Relaxed structures: P6/mmm MgB2(0001) on Fm-3m Pt(111)

7 cells of MgB2(0001) on 9 of Pt(111), with [1-540] along [10-1]; the film is strained by +2.9% and +2.9% in the plane and −0.5% along its normal. The learned potential PET-MAD placed the film on the substrate, for up to three pairs of terminations. DFT then relaxed up to 6 Å on each side of the interface, with the rest of the substrate held and the rest of the film rigid, and the same atoms of each slab alone.

The interface (56 B, 28 Mg and 54 Pt atoms), relaxed in r2SCAN+rVV10:
138
Lattice="8.3482 0 0 -4.1741 7.2298 0 0 0 38.4" pbc="T T F"
Pt 1.393 0.808 6.615
Pt 4.176 0.808 6.615
Pt 6.959 0.808 6.615
Pt 0.002 3.218 6.615
Pt 2.785 3.218 6.615
Pt 5.567 3.218 6.615
Pt -1.39 5.628 6.615
Pt 1.393 5.628 6.615
Pt 4.176 5.628 6.615
Pt 0.001 1.607 8.906
Pt 2.784 1.607 8.906
Pt 5.566 1.607 8.906
Pt -1.391 4.017 8.906
Pt 1.392 4.017 8.906
Pt 4.175 4.017 8.906
Pt -2.782 6.427 8.906
Pt 0.001 6.427 8.906
Pt 2.784 6.427 8.906
Pt 0 0 11.158
Pt 2.783 0 11.158
Pt 5.566 0 11.158
Pt -1.391 2.41 11.158
Pt 1.391 2.41 11.158
Pt 4.174 2.41 11.158
Pt -2.783 4.82 11.158
Pt 0 4.82 11.158
Pt 2.783 4.82 11.158
Pt 1.352 0.819 13.412
Pt 4.151 0.826 13.398
Pt 6.931 0.821 13.419
Pt -0.037 3.227 13.41
Pt 2.749 3.228 13.4
Pt 5.538 3.245 13.402
Pt 1.364 5.643 13.411
Pt -1.424 5.656 13.408
Pt 4.139 5.65 13.412
Pt -0.012 1.599 15.717
Pt 2.772 1.594 15.662
Pt 5.567 1.661 15.667
Pt 1.361 4.014 15.658
Pt 4.123 4.043 15.662
Pt -1.412 4.064 15.669
Pt -2.83 6.452 15.71
Pt 0.015 6.459 15.666
Pt 2.781 6.468 15.714
Pt 0.015 4.843 17.949
Pt 5.585 0.105 17.983
Pt 1.447 2.375 17.968
Pt 4.156 2.42 17.951
Pt -1.33 2.485 17.991
Pt 5.493 4.8 17.967
Pt 2.717 4.869 17.969
Pt -1.391 7.162 17.98
Pt -0.007 0.011 18.494
B 4.723 0.692 19.925
B 2.391 2.8 19.923
B 5.396 3.757 19.931
B 6.592 0.345 19.95
B 1.2 1.394 19.964
B -0.619 1.742 19.983
B 4.204 2.42 20.033
B -1.179 3.47 19.972
B 1.814 4.471 19.951
B -0.004 4.829 20.035
B 4.811 5.527 19.957
B 2.994 5.836 19.98
B -0.553 6.553 19.95
B -2.371 6.904 19.967
Mg 0.017 0.009 21.698
Mg 2.978 1.051 21.653
Mg 5.978 2.058 21.662
Mg 0.6 3.1 21.662
Mg 3.608 4.149 21.659
Mg -1.777 5.188 21.659
Mg 1.222 6.201 21.654
B 6.553 0.322 23.406
B 4.808 0.723 23.394
B 1.186 1.359 23.407
B -0.559 1.76 23.41
B 4.167 2.39 23.391
B 2.423 2.794 23.397
B -1.2 3.422 23.399
B 5.406 3.826 23.397
B 1.783 4.454 23.398
B 0.039 4.859 23.392
B 4.765 5.488 23.407
B 3.021 5.89 23.408
B -0.602 6.525 23.395
B -2.345 6.927 23.408
Mg 0.016 0.01 25.172
Mg 2.997 1.042 25.172
Mg 5.979 2.075 25.172
Mg 0.612 3.108 25.172
Mg 3.594 4.141 25.172
Mg -1.773 5.174 25.172
Mg 1.208 6.207 25.172
B 6.575 0.354 26.909
B 4.786 0.698 26.909
B 1.208 1.387 26.909
B -0.581 1.731 26.909
B 4.19 2.42 26.909
B 2.401 2.764 26.909
B -1.177 3.452 26.909
B 5.382 3.797 26.909
B 1.805 4.485 26.909
B 0.016 4.83 26.909
B 4.786 5.518 26.909
B 2.997 5.862 26.909
B -0.581 6.551 26.909
B -2.369 6.895 26.909
Mg 0.014 0.012 28.59
Mg 2.996 1.045 28.59
Mg 5.977 2.078 28.59
Mg 0.61 3.111 28.59
Mg 3.592 4.144 28.59
Mg -1.775 5.176 28.59
Mg 1.207 6.209 28.59
B 6.575 0.355 30.326
B 4.785 0.7 30.329
B 1.208 1.388 30.326
B -0.582 1.733 30.329
B 4.19 2.421 30.326
B 2.4 2.766 30.329
B -1.177 3.454 30.326
B 5.381 3.799 30.329
B 1.805 4.487 30.326
B 0.015 4.832 30.329
B 4.786 5.519 30.326
B 2.996 5.864 30.329
B -0.581 6.552 30.326
B -2.37 6.897 30.329
Mg 0.015 0.011 31.919
Mg 2.997 1.044 31.919
Mg 5.978 2.077 31.919
Mg 0.611 3.11 31.919
Mg 3.593 4.143 31.919
Mg -1.774 5.176 31.919
Mg 1.208 6.208 31.919

The strained slab of P6/mmm MgB2(0001) alone (56 B and 28 Mg atoms), relaxed in r2SCAN+rVV10:
84
Lattice="8.3482 0 0 -4.1741 7.2298 0 0 0 25.6" pbc="T T F"
B -2.964 5.382 6.752
B 2.422 5.99 6.752
B 6.544 0.412 6.899
B -0.55 1.718 6.945
B 4.182 2.425 6.945
B 5.437 3.73 6.899
B 1.778 4.468 6.925
B -2.32 6.904 6.925
B 4.785 0.684 6.964
B 1.197 1.39 6.966
B 2.435 2.752 6.966
B -1.152 3.458 6.965
B 0.054 4.851 7.009
B -0.595 6.521 7.009
Mg 3.002 1.045 8.628
Mg 5.99 2.071 8.621
Mg 0.63 3.097 8.628
Mg 3.627 4.169 8.557
Mg 4.179 7.202 8.556
Mg -1.718 5.151 8.766
Mg 1.176 6.221 8.766
B 6.587 0.344 10.385
B 4.807 0.721 10.391
B 1.202 1.359 10.362
B -0.559 1.727 10.376
B 4.192 2.414 10.376
B 2.431 2.782 10.362
B -1.174 3.42 10.391
B 5.394 3.797 10.385
B 1.81 4.46 10.38
B 0.045 4.822 10.404
B 4.782 5.498 10.352
B 3.025 5.873 10.352
B -0.586 6.549 10.404
B -2.351 6.911 10.38
Mg 0.028 0.005 12.123
Mg 3.009 1.038 12.123
Mg 5.99 2.07 12.123
Mg 0.624 3.103 12.123
Mg 3.605 4.136 12.123
Mg -1.761 5.169 12.123
Mg 1.22 6.202 12.123
B 6.587 0.349 13.86
B 4.798 0.693 13.86
B 1.22 1.382 13.86
B -0.569 1.726 13.86
B 4.202 2.415 13.86
B 2.413 2.759 13.86
B -1.165 3.447 13.86
B 5.394 3.792 13.86
B 1.816 4.48 13.86
B 0.027 4.825 13.86
B 4.798 5.513 13.86
B 3.009 5.857 13.86
B -0.569 6.546 13.86
B -2.358 6.89 13.86
Mg 0.026 0.007 15.54
Mg 3.007 1.04 15.54
Mg 5.989 2.073 15.54
Mg 0.622 3.106 15.54
Mg 3.604 4.139 15.54
Mg -1.763 5.172 15.54
Mg 1.218 6.204 15.54
B 6.587 0.35 17.276
B 4.797 0.695 17.28
B 1.22 1.383 17.276
B -0.57 1.728 17.28
B 4.202 2.416 17.276
B 2.412 2.761 17.28
B -1.165 3.449 17.276
B 5.393 3.794 17.28
B 1.816 4.482 17.276
B 0.027 4.827 17.28
B 4.798 5.514 17.276
B 3.008 5.859 17.28
B -0.569 6.547 17.276
B -2.359 6.892 17.28
Mg 0.027 0.006 18.87
Mg 3.008 1.039 18.87
Mg 5.99 2.072 18.87
Mg 0.623 3.105 18.87
Mg 3.605 4.138 18.87
Mg -1.762 5.171 18.87
Mg 1.219 6.204 18.87

The interface (56 B, 28 Mg and 54 Pt atoms), relaxed in r2SCAN+rVV10:
138
Lattice="8.3482 0 0 -4.1741 7.2298 0 0 0 40.32" pbc="T T F"
Pt 1.393 0.808 7.393
Pt 4.176 0.808 7.393
Pt 6.959 0.808 7.393
Pt 0.002 3.218 7.393
Pt 2.785 3.218 7.393
Pt 5.567 3.218 7.393
Pt -1.39 5.628 7.393
Pt 1.393 5.628 7.393
Pt 4.176 5.628 7.393
Pt 0.001 1.607 9.685
Pt 2.784 1.607 9.685
Pt 5.566 1.607 9.685
Pt -1.391 4.017 9.685
Pt 1.392 4.017 9.685
Pt 4.175 4.017 9.685
Pt -2.782 6.427 9.685
Pt 0.001 6.427 9.685
Pt 2.784 6.427 9.685
Pt 0 0 11.936
Pt 2.783 0 11.936
Pt 5.566 0 11.936
Pt -1.391 2.41 11.936
Pt 1.391 2.41 11.936
Pt 4.174 2.41 11.936
Pt -2.783 4.82 11.936
Pt 0 4.82 11.936
Pt 2.783 4.82 11.936
Pt 1.333 0.837 14.173
Pt 4.118 0.838 14.188
Pt 6.89 0.844 14.169
Pt 2.717 3.244 14.188
Pt -0.066 3.256 14.179
Pt 5.5 3.255 14.187
Pt -1.446 5.658 14.186
Pt 1.326 5.654 14.182
Pt 4.108 5.653 14.173
Pt -0.078 1.673 16.413
Pt -2.865 6.454 16.421
Pt 2.675 6.476 16.425
Pt 2.722 1.633 16.46
Pt 5.486 1.678 16.469
Pt -1.476 4.083 16.475
Pt 1.297 4.065 16.47
Pt 4.068 4.054 16.471
Pt -0.073 6.469 16.481
Pt 8.255 0.057 18.641
Pt 5.496 0.113 18.82
Pt 1.372 2.408 18.758
Pt -1.401 2.497 18.786
Pt 5.418 4.846 18.81
Pt 2.655 4.904 18.809
Pt -1.493 7.188 18.788
Pt 4.103 2.442 18.896
Pt -0.065 4.861 18.91
Mg 2.989 1.085 21.04
Mg 5.898 1.943 21.037
Mg 0.511 3.096 21.044
Mg 3.665 4.061 21.032
Mg -1.714 5.164 21.049
Mg 1.226 6.063 21.041
Mg 4.212 7.157 21.125
B 6.56 0.259 22.742
B 1.192 1.312 22.74
B -0.574 1.69 22.739
B 4.781 5.429 22.746
B 3.016 5.816 22.746
B -2.346 6.867 22.744
B 4.793 0.646 22.758
B 4.178 2.337 22.755
B 2.408 2.736 22.751
B -1.204 3.363 22.753
B 5.405 3.756 22.756
B 1.795 4.392 22.754
B 0.029 4.793 22.757
B -0.587 6.48 22.761
Mg 2.998 0.982 24.508
Mg 5.98 2.01 24.507
Mg 0.611 3.044 24.507
Mg 3.596 4.079 24.507
Mg -1.772 5.113 24.508
Mg 1.211 6.144 24.508
Mg 4.192 7.178 24.508
B 6.577 0.292 26.228
B 4.788 0.636 26.228
B 1.21 1.325 26.228
B -0.579 1.669 26.228
B 4.191 2.357 26.228
B 2.402 2.702 26.228
B -1.175 3.39 26.228
B 5.384 3.734 26.228
B 1.806 4.423 26.228
B 0.017 4.767 26.228
B 4.788 5.456 26.228
B 2.999 5.8 26.228
B -0.579 6.489 26.228
B -2.368 6.833 26.228
Mg 2.999 0.98 27.965
Mg 5.98 2.013 27.965
Mg 0.614 3.046 27.965
Mg 3.595 4.079 27.965
Mg -1.772 5.112 27.965
Mg 1.21 6.144 27.965
Mg 4.191 7.177 27.965
B 6.576 0.29 29.665
B 4.788 0.636 29.669
B 1.21 1.323 29.665
B -0.579 1.669 29.669
B 4.191 2.356 29.665
B 2.403 2.702 29.669
B -1.175 3.389 29.665
B 5.384 3.735 29.669
B 1.806 4.422 29.665
B 0.018 4.768 29.669
B 4.788 5.455 29.665
B 2.999 5.8 29.669
B -0.579 6.487 29.665
B -2.368 6.833 29.669
Mg 2.996 0.987 31.393
Mg 5.977 2.02 31.393
Mg 0.611 3.053 31.393
Mg 3.592 4.085 31.393
Mg -1.774 5.118 31.393
Mg 1.207 6.151 31.393
Mg 4.189 7.184 31.393
B 6.575 0.301 33.037
B 4.786 0.646 33.038
B 1.208 1.334 33.037
B -0.581 1.679 33.038
B 4.19 2.367 33.037
B 2.401 2.711 33.038
B -1.177 3.4 33.037
B 5.382 3.744 33.038
B 1.805 4.432 33.037
B 0.016 4.777 33.038
B 4.786 5.465 33.037
B 2.997 5.81 33.038
B -0.58 6.498 33.037
B -2.37 6.843 33.038

The strained slab of P6/mmm MgB2(0001) alone (56 B and 28 Mg atoms), relaxed in r2SCAN+rVV10:
84
Lattice="8.3482 0 0 -4.1741 7.2298 0 0 0 25.6" pbc="T T F"
Mg 3.022 0.959 6.805
Mg 6.003 1.992 6.805
Mg 0.637 3.024 6.805
Mg 3.618 4.057 6.805
Mg -1.748 5.09 6.805
Mg 1.233 6.123 6.805
Mg 4.214 7.156 6.805
B 6.602 0.268 8.429
B 4.808 0.616 8.429
B 1.235 1.301 8.429
B -0.559 1.649 8.429
B 4.217 2.334 8.429
B 2.423 2.682 8.429
B -1.15 3.367 8.429
B 5.404 3.715 8.429
B 1.832 4.399 8.429
B 0.038 4.748 8.429
B 4.813 5.433 8.429
B 3.019 5.78 8.429
B -0.553 6.465 8.429
B -2.347 6.813 8.429
Mg 3.022 0.959 10.183
Mg 6.003 1.992 10.183
Mg 0.637 3.024 10.183
Mg 3.618 4.057 10.183
Mg -1.749 5.09 10.183
Mg 1.233 6.123 10.183
Mg 4.214 7.156 10.183
B 6.599 0.27 11.901
B 4.81 0.615 11.901
B 1.233 1.303 11.901
B -0.556 1.647 11.901
B 4.214 2.336 11.901
B 2.425 2.68 11.901
B -1.153 3.369 11.901
B 5.407 3.713 11.901
B 1.829 4.402 11.901
B 0.04 4.746 11.901
B 4.81 5.434 11.901
B 3.022 5.779 11.901
B -0.556 6.467 11.901
B -2.345 6.811 11.901
Mg 3.022 0.959 13.638
Mg 6.003 1.992 13.638
Mg 0.636 3.024 13.638
Mg 3.618 4.057 13.638
Mg -1.749 5.09 13.638
Mg 1.233 6.123 13.638
Mg 4.214 7.156 13.638
B 6.599 0.269 15.338
B 4.811 0.615 15.341
B 1.233 1.302 15.338
B -0.556 1.648 15.341
B 4.214 2.335 15.338
B 2.426 2.681 15.341
B -1.152 3.367 15.338
B 5.407 3.713 15.341
B 1.829 4.4 15.338
B 0.04 4.746 15.341
B 4.81 5.433 15.338
B 3.022 5.779 15.341
B -0.556 6.466 15.338
B -2.345 6.812 15.341
Mg 3.019 0.965 17.065
Mg 6 1.998 17.065
Mg 0.634 3.031 17.065
Mg 3.615 4.064 17.065
Mg -1.752 5.097 17.065
Mg 1.23 6.13 17.065
Mg 4.211 7.162 17.065
B 6.598 0.28 18.71
B 4.809 0.624 18.71
B 1.231 1.312 18.71
B -0.558 1.657 18.71
B 4.213 2.345 18.71
B 2.424 2.69 18.71
B -1.154 3.378 18.71
B 5.405 3.723 18.71
B 1.828 4.411 18.71
B 0.038 4.756 18.71
B 4.809 5.444 18.71
B 3.02 5.788 18.71
B -0.557 6.477 18.71
B -2.347 6.821 18.71
